Relaxed structures from a DFT study of Hf on Ga's site in GaAlAs2 (P-4m2)

They can include metastable forms and reference structures, such as a clean host or a free molecule. Learned potentials proposed many of the starting structures, and made any amorphous part.

A periodic cell (Al12As24Ga11Hf, net moment 1 μB), relaxed in HSE06:
48
Lattice="-4.0142 -8.0284 -5.6691 4.0142 -8.0284 5.6691 -8.0284 4.0142 5.6691" pbc="T T T"
Al -1.992 -10.049 -2.812
Al -6.024 -6.009 -2.811
As -2.009 -12.058 -1.423
As -6.01 -8.03 -1.428
As -2.003 -8.022 -1.441
As -5.991 -4 -1.417
As -1.984 -3.993 -1.422
Ga -0.005 -12.018 -0.006
Ga -8.015 -8.034 0
Ga -3.999 -8.017 -0.012
Ga -7.965 -4.011 0.021
Ga -3.986 -4.016 0.001
As -4.001 -10.021 1.397
As -0.017 -10.021 1.394
As -8.026 -6.031 1.423
As -4.013 -6.021 1.419
As -0.018 -6.04 1.4
As -8.026 -1.999 1.424
As -4.01 -2.016 1.426
As 0.009 -13.968 1.476
As 0.006 -2.088 1.472
Al -6.002 -10.018 2.805
Al -2.008 -10.033 2.83
Al -6.02 -6.025 2.834
Al -2.012 -6.026 2.834
Al -6.017 -2.005 2.836
Al -10.014 -1.984 2.857
Al -2.013 -2.023 2.858
As -5.894 -12.042 4.182
As -6.029 -8.033 4.234
As -2.05 -8.033 4.24
As 1.86 -8.033 4.159
As -6.025 -4.015 4.234
As -6.005 -0.001 4.241
As -2.024 -4.029 4.254
Ga -4.037 -8.024 5.672
Ga -0.069 -8.04 5.678
Ga -8.032 -4.014 5.657
Ga -4.027 -4.024 5.672
Ga -0.005 -4.013 5.664
Ga -8.012 -0.029 5.667
As -4.016 -6.022 7.097
As 0.014 -6.029 7.077
As -4.014 -2.016 7.088
Al -6.044 -6.045 8.465
Al -1.985 -6.042 8.481
Al -6.043 -1.986 8.468
Hf -4.022 -4.012 11.28

A periodic cell (Al12As24Ga11Hf, charge -3, net moment 2 μB), relaxed in HSE06:
48
Lattice="-4.0142 -8.0284 -5.6691 4.0142 -8.0284 5.6691 -8.0284 4.0142 5.6691" pbc="T T T"
Al -2.01 -10.077 -2.799
Al -6.03 -5.951 -2.826
Al -1.996 -5.952 -2.801
As -6.037 -8.017 -1.475
As -2.016 -8.015 -1.458
As -2.015 -12.109 -1.443
As -6.034 -3.961 -1.394
As -2.003 -3.942 -1.42
Ga -0.018 -12.091 -0.013
Ga -8.012 -8.014 -0.036
Ga -4.037 -8.018 -0.034
Ga -0.039 -8.047 0.014
Ga -8.052 -3.981 0.002
Ga -4.021 -3.981 0.005
Ga -0.007 -3.969 0.018
As -0.084 -10.083 1.353
As -4.022 -10.034 1.366
As -8.051 -6.018 1.411
As -4.021 -6.014 1.396
As -0.069 -6.005 1.352
As -8.05 -1.968 1.409
As 0.015 -13.983 1.513
As -4.042 -2.073 1.502
As 0.014 -2.038 1.502
Al -6.018 -10.047 2.798
Al -6.036 -6.034 2.813
Al -6.054 -2.01 2.844
Al -2.049 -9.957 2.863
Al -2.033 -6.126 2.871
Al -2.006 -2.065 2.855
As 1.73 -8.042 3.888
As -6.032 -12.02 4.23
As -6.035 -8.044 4.214
As -6.064 -4.031 4.242
As -6.034 0.013 4.232
As -1.826 -8.049 4.326
As -2.031 -4.077 4.252
Ga -3.928 -8.046 5.527
Hf 3.69 -8.004 5.582
Ga -4.033 -4.048 5.664
Ga -0.016 -4.044 5.656
Ga 1.114 -8.033 6.391
As -4.026 -6.084 7.034
As -4.021 -1.993 7.031
As -0.028 -5.971 7.132
Al -6.066 -6.072 8.369
Al -6.064 -1.982 8.379
Al -2.031 -5.994 8.503

A periodic cell (Al12As24Ga11Hf, charge -2, net moment 1 μB), relaxed in HSE06:
48
Lattice="-4.0142 -8.0284 -5.6691 4.0142 -8.0284 5.6691 -8.0284 4.0142 5.6691" pbc="T T T"
Al -2.005 -10.074 -2.83
Al -6.056 -5.954 -2.838
As -6.031 -8.029 -1.49
As -2.029 -8.015 -1.474
As -2.034 -12.085 -1.446
As -6.046 -3.969 -1.401
As -2.031 -3.956 -1.428
Ga -8.004 -8.019 -0.036
Ga -4.042 -8.025 -0.031
Ga -0.04 -8.037 -0.01
Ga -8.049 -3.98 0.001
Ga -4.044 -3.999 0.002
As -0.096 -10.056 1.361
As -4.029 -10.037 1.379
As -8.043 -6.016 1.402
As -4.018 -6.02 1.395
As -0.083 -6.012 1.361
As -8.045 -1.968 1.404
As -0.003 -13.866 1.505
As -4.051 -2.077 1.478
As -0.012 -2.147 1.504
Al -6.023 -10.058 2.813
Al -6.027 -6.028 2.806
Al -6.053 -2.016 2.837
Al -10.024 -1.94 2.839
Al -2.061 -9.956 2.872
Al -2.044 -6.134 2.881
Al -2.039 -2.091 2.855
As 1.916 -8.027 3.914
As -6.005 -8.038 4.21
As -6.058 -4.031 4.244
As -6.027 0.01 4.226
As -6.058 -12.023 4.272
As -1.795 -8.053 4.333
As -2.045 -4.086 4.261
Ga -3.899 -8.042 5.537
Ga -8.035 -8.005 5.601
Ga -8.044 -0.008 5.629
Hf 3.733 -8 5.738
Ga -4.041 -4.051 5.677
Ga -0.032 -4.039 5.664
Ga 1.109 -8.038 6.382
As -4.029 -6.086 7.045
As -4.016 -1.995 7.04
As -0.045 -5.974 7.125
Al -6.075 -6.064 8.362
Al -6.069 -1.966 8.365
Al -2.041 -5.98 8.511

A periodic cell (Al12As24Ga11Hf, charge -1, net moment 2 μB), relaxed in HSE06:
48
Lattice="-4.0142 -8.0284 -5.6691 4.0142 -8.0284 5.6691 -8.0284 4.0142 5.6691" pbc="T T T"
Al -1.999 -10.07 -2.808
Al -6.015 -6 -2.802
Al -1.989 -5.976 -2.796
As -1.996 -8.022 -1.454
As -1.993 -12.073 -1.414
As -6.014 -8.024 -1.422
As -6.011 -3.99 -1.409
As -1.977 -3.98 -1.401
Ga 0.007 -12.054 0.012
Ga -8.016 -8.037 0.005
Ga -3.99 -8.012 -0.023
Ga -0.013 -8.021 -0.008
Ga -8.007 -4.007 0.005
Ga -3.993 -4.008 0.002
As -3.996 -10.018 1.38
As -0.019 -10.03 1.375
As -8.033 -6.027 1.421
As -4.015 -6.018 1.421
As -0.021 -6.021 1.387
As -8.038 -1.999 1.426
As -4.002 -2.016 1.437
As 0.017 -13.974 1.514
As 0.013 -2.042 1.493
Al 1.975 -10.069 2.789
Al -5.986 -10.038 2.808
Al -2.005 -10.03 2.822
Al -6.026 -6.032 2.834
Al -2.008 -6.028 2.836
Al 1.976 -6.006 2.793
Al -6.022 -2.001 2.834
Al -1.992 -2.025 2.866
As 1.853 -8.043 4.118
As -5.929 -12.051 4.17
As -6.028 -8.042 4.231
As -2.036 -8.036 4.245
As -6.028 -4.016 4.235
As -6.011 -0.003 4.248
As -2.033 -4.035 4.264
Hf 3.953 -7.994 5.616
Ga -4.033 -8.026 5.669
Ga -0.034 -8.048 5.667
Ga -4.031 -4.038 5.683
Ga 0.005 -4.022 5.659
Ga -8.005 0.023 5.696
As -4.011 -6.036 7.106
As 0.028 -6.037 7.067
As -4.013 -2.019 7.089
Al -1.963 -6.041 8.486

A periodic cell (Al12As24Ga11Hf, charge +1), relaxed in DD-RSH-CAM:
48
Lattice="-4.0142 -8.0284 -5.6691 4.0142 -8.0284 5.6691 -8.0284 4.0142 5.6691" pbc="T T T"
Hf -4.018 -8.019 -5.643
Al -6.06 -6.01 -2.797
As -2.015 -12.051 -1.426
As -6.013 -8.032 -1.429
As -2.004 -8.022 -1.436
As -6.017 -4.002 -1.42
As -2.008 -3.995 -1.42
Ga -4.005 -8.024 -0.005
Ga -7.982 -4.015 0.042
Ga -4.011 -4.02 0.009
As -4 -10.032 1.408
As -0.012 -10.019 1.414
As -8.02 -6.036 1.428
As -4.01 -6.024 1.418
As -0.009 -6.034 1.416
As -8.023 -1.995 1.427
As -4.018 -2.015 1.427
As 0.001 -13.921 1.501
As -0.002 -2.123 1.493
Al -6.009 -10.004 2.792
Al -2.011 -10.038 2.83
Al -6.009 -6.02 2.828
Al -2.012 -6.02 2.829
Al -6.018 -2.017 2.835
Al -9.999 -6.029 2.864
Al -9.995 -1.987 2.865
Al -2.046 -2.026 2.872
As -5.931 -12.044 4.174
As -6.013 -8.028 4.225
As -2.023 -8.031 4.223
As 1.909 -8.027 4.172
As -6.022 -4.02 4.232
As -2.02 -4.032 4.25
As -6.006 -0.009 4.228
Ga -8.025 -7.971 5.624
Ga -8.017 -0.052 5.628
Ga -4.016 -8.029 5.66
Ga -0.06 -8.037 5.689
Ga -8.023 -4.011 5.656
Ga -4.025 -4.024 5.666
Ga -0.01 -4.009 5.666
Ga -4.007 -0.004 5.665
As -4.016 -6.029 7.085
As 0.004 -6.021 7.081
As -4.011 -2.014 7.079
Al -6.028 -6.052 8.462
Al -2.002 -6.059 8.469
Al -6.023 -1.971 8.462

A periodic cell (Al12As24Ga11Hf, charge -1), relaxed in DD-RSH-CAM:
48
Lattice="-4.0142 -8.0284 -5.6691 4.0142 -8.0284 5.6691 -8.0284 4.0142 5.6691" pbc="T T T"
Al -6.062 -5.965 -2.833
As -2.042 -12.063 -1.462
As -6.02 -8.036 -1.495
As -2.041 -8.016 -1.469
As -2.033 -3.967 -1.452
As -6.036 -3.975 -1.413
Ga -7.997 -8.025 -0.036
Ga -4.048 -8.035 -0.008
Ga -0.034 -8.03 -0.019
Ga -8.033 -3.995 0.009
Ga -4.035 -4.023 -0.009
As -4.033 -10.047 1.416
As -0.096 -10.035 1.375
As -8.04 -6.026 1.406
As -4.009 -6.026 1.409
As -0.086 -6.016 1.369
As -8.047 -1.973 1.399
As -0.007 -13.837 1.482
As -0.015 -2.15 1.47
As -4.047 -2.109 1.488
Al -6.042 -10.058 2.825
Al -10.031 -6.035 2.83
Al -6.022 -6.026 2.802
Al -10.02 -1.962 2.833
Al -6.06 -2.019 2.831
Al -2.053 -9.947 2.888
Al -2.038 -6.14 2.891
Al -2.038 -2.091 2.858
As 1.949 -8.008 3.922
As -5.986 -8.033 4.202
As -6.056 -4.029 4.231
As -6.013 0.002 4.214
As -6.072 -12.039 4.297
As -2.037 -4.085 4.253
As -1.759 -8.048 4.353
Ga -3.883 -8.042 5.539
Ga -8.028 -7.957 5.57
Ga -8.04 -0.038 5.598
Ga -4.042 -4.046 5.669
Ga -0.031 -4.025 5.663
Hf 3.721 -7.982 5.771
Ga 1.001 -8.047 6.384
As -4.032 -6.081 7.044
As -4.015 -2 7.047
As -0.053 -5.958 7.145
Al -6.071 -6.066 8.36
Al -6.068 -1.94 8.355
Al -2.065 -5.995 8.513

A periodic cell (Al12As24Ga11Hf, net moment 1 μB), relaxed in DD-RSH-CAM:
48
Lattice="-4.0142 -8.0284 -5.6691 4.0142 -8.0284 5.6691 -8.0284 4.0142 5.6691" pbc="T T T"
Al -1.993 -10.05 -2.811
Al -6.025 -6.01 -2.811
As -2.006 -12.058 -1.426
As -6.008 -8.03 -1.433
As -2.005 -8.021 -1.448
As -5.994 -4 -1.423
As -1.982 -3.993 -1.425
Ga -0.003 -12.024 -0.004
Ga -8.015 -8.033 -0.002
Ga -3.999 -8.019 -0.01
Ga -7.968 -4.013 0.023
Ga -3.987 -4.015 -0.001
As -4.002 -10.024 1.406
As -0.018 -10.02 1.396
As -8.027 -6.033 1.431
As -4.014 -6.019 1.422
As -0.018 -6.041 1.407
As -8.026 -1.996 1.426
As -4.01 -2.019 1.435
As 0.009 -13.977 1.481
As 0.006 -2.08 1.473
Al -6.004 -10.018 2.806
Al -2.007 -10.032 2.831
Al -6.018 -6.025 2.834
Al -2.014 -6.027 2.834
Al -6.019 -2.005 2.836
Al -10.012 -1.984 2.857
Al -2.011 -2.022 2.859
As -5.898 -12.041 4.18
As -6.03 -8.033 4.229
As -2.046 -8.032 4.236
As 1.862 -8.033 4.153
As -6.024 -4.015 4.229
As -2.026 -4.03 4.248
As -6.006 -0.001 4.236
Ga -4.037 -8.022 5.67
Ga -0.065 -8.042 5.681
Ga -8.033 -4.012 5.654
Ga -4.027 -4.026 5.673
Ga -0.006 -4.011 5.662
Ga -8.01 -0.028 5.668
As -4.015 -6.023 7.106
As 0.014 -6.026 7.08
As -4.015 -2.015 7.09
Al -6.045 -6.046 8.466
Al -1.984 -6.041 8.482
Al -6.041 -1.984 8.468
Hf -4.024 -4.01 11.273

A periodic cell (Al12As24Ga11Hf, charge -3, net moment 2 μB), relaxed in DD-RSH-CAM:
48
Lattice="-4.0142 -8.0284 -5.6691 4.0142 -8.0284 5.6691 -8.0284 4.0142 5.6691" pbc="T T T"
Al -2.01 -10.078 -2.797
Al -1.992 -5.952 -2.799
Al -6.035 -5.948 -2.827
As -6.035 -8.017 -1.487
As -2.017 -8.015 -1.464
As -2.013 -12.111 -1.448
As -6.039 -3.957 -1.399
As -2.001 -3.94 -1.423
Ga -0.016 -12.096 -0.014
Ga -8.009 -8.013 -0.039
Ga -4.038 -8.02 -0.034
Ga -0.04 -8.046 0.013
Ga -8.054 -3.981 0.007
Ga -4.022 -3.979 0.001
Ga -0.006 -3.967 0.018
As -0.089 -10.085 1.357
As -4.018 -10.037 1.373
As -8.051 -6.021 1.418
As -4.018 -6.011 1.399
As -0.075 -6.004 1.361
As -8.051 -1.961 1.409
As 0.015 -13.991 1.518
As -4.05 -2.074 1.508
As 0.012 -2.03 1.504
Al -6.019 -10.045 2.797
Al -6.033 -6.034 2.813
Al -6.061 -2.01 2.847
Al -2.047 -9.949 2.872
Al -2.034 -6.136 2.879
Al -2.009 -2.068 2.854
As 1.728 -8.041 3.885
As -6.032 -12.019 4.225
As -6.031 -8.044 4.211
As -2.035 -4.082 4.244
As -6.062 -4.032 4.239
As -6.036 0.013 4.229
As -1.787 -8.05 4.343
Ga -3.913 -8.044 5.519
Hf 3.698 -8.001 5.571
Ga -4.034 -4.052 5.667
Ga -0.018 -4.043 5.651
Ga 1.096 -8.033 6.384
As -4.027 -6.09 7.039
As -4.021 -1.991 7.033
As -0.035 -5.969 7.134
Al -6.068 -6.073 8.368
Al -6.064 -1.98 8.377
Al -2.035 -5.995 8.505

A periodic cell (Al12As24Ga11Hf, charge -2, net moment 1 μB), relaxed in DD-RSH-CAM:
48
Lattice="-4.0142 -8.0284 -5.6691 4.0142 -8.0284 5.6691 -8.0284 4.0142 5.6691" pbc="T T T"
Al -2.006 -10.073 -2.83
Al -6.061 -5.956 -2.842
As -2.032 -12.086 -1.452
As -6.032 -8.029 -1.499
As -2.028 -8.014 -1.48
As -6.049 -3.972 -1.407
As -2.032 -3.954 -1.432
Ga -8.002 -8.018 -0.037
Ga -4.042 -8.024 -0.033
Ga -0.041 -8.037 -0.008
Ga -8.051 -3.981 0.004
Ga -4.045 -4.002 0.001
As -0.101 -10.059 1.366
As -4.027 -10.035 1.387
As -8.043 -6.017 1.408
As -4.014 -6.022 1.404
As -0.086 -6.01 1.365
As -8.047 -1.968 1.41
As -0.004 -13.869 1.509
As -4.058 -2.079 1.482
As -0.014 -2.14 1.507
Al -6.022 -10.058 2.812
Al -6.026 -6.027 2.806
Al -6.057 -2.017 2.84
Al -10.024 -1.939 2.84
Al -2.059 -9.954 2.878
Al -2.039 -6.137 2.887
Al -2.043 -2.09 2.853
As 1.921 -8.027 3.911
As -5.995 -8.037 4.205
As -6.059 -4.031 4.24
As -6.026 0.011 4.221
As -6.061 -12.023 4.269
As -1.769 -8.053 4.34
As -2.046 -4.085 4.256
Ga -3.886 -8.043 5.537
Ga -8.03 -8.008 5.596
Ga -8.044 -0.004 5.628
Hf 3.739 -7.997 5.737
Ga -4.042 -4.051 5.679
Ga -0.031 -4.036 5.662
Ga 1.09 -8.039 6.372
As -4.03 -6.088 7.05
As -4.015 -1.994 7.046
As -0.053 -5.973 7.127
Al -6.079 -6.067 8.36
Al -6.07 -1.965 8.363
Al -2.046 -5.981 8.512

A periodic cell (Al12As24Ga11Hf, charge -1, net moment 2 μB), relaxed in DD-RSH-CAM:
48
Lattice="-4.0142 -8.0284 -5.6691 4.0142 -8.0284 5.6691 -8.0284 4.0142 5.6691" pbc="T T T"
Al -1.999 -10.07 -2.806
Al -6.017 -6 -2.802
Al -1.986 -5.975 -2.795
As -1.998 -8.022 -1.46
As -1.991 -12.074 -1.418
As -6.012 -8.024 -1.426
As -6.016 -3.989 -1.414
As -1.976 -3.979 -1.403
Ga 0.009 -12.059 0.013
Ga -8.015 -8.036 0.003
Ga -3.989 -8.014 -0.022
Ga -0.014 -8.019 -0.011
Ga -8.011 -4.008 0.008
Ga -3.995 -4.007 0
As -3.997 -10.02 1.388
As -0.019 -10.03 1.376
As -8.034 -6.03 1.429
As -4.015 -6.017 1.423
As -0.022 -6.02 1.394
As -8.038 -1.997 1.428
As -4.002 -2.018 1.446
As 0.018 -13.983 1.519
As 0.013 -2.035 1.495
Al 1.974 -10.071 2.789
Al -5.988 -10.037 2.808
Al -2.003 -10.03 2.823
Al -6.024 -6.032 2.834
Al -2.01 -6.029 2.836
Al -6.024 -2.001 2.835
Al -1.991 -2.024 2.869
As 1.857 -8.043 4.112
As -5.935 -12.051 4.167
As -6.029 -8.042 4.226
As -2.031 -8.036 4.241
As -6.027 -4.016 4.23
As -6.012 -0.003 4.242
As -2.035 -4.036 4.258
Hf 3.951 -7.993 5.61
Ga -0.029 -8.051 5.67
Ga -4.032 -8.024 5.667
Ga -4.031 -4.04 5.684
Ga 0.004 -4.019 5.657
Ga -8.004 0.026 5.697
As -4.01 -6.037 7.113
As 0.029 -6.035 7.069
As -4.013 -2.018 7.091
Al -1.962 -6.041 8.487
Al -6.05 -1.99 8.461
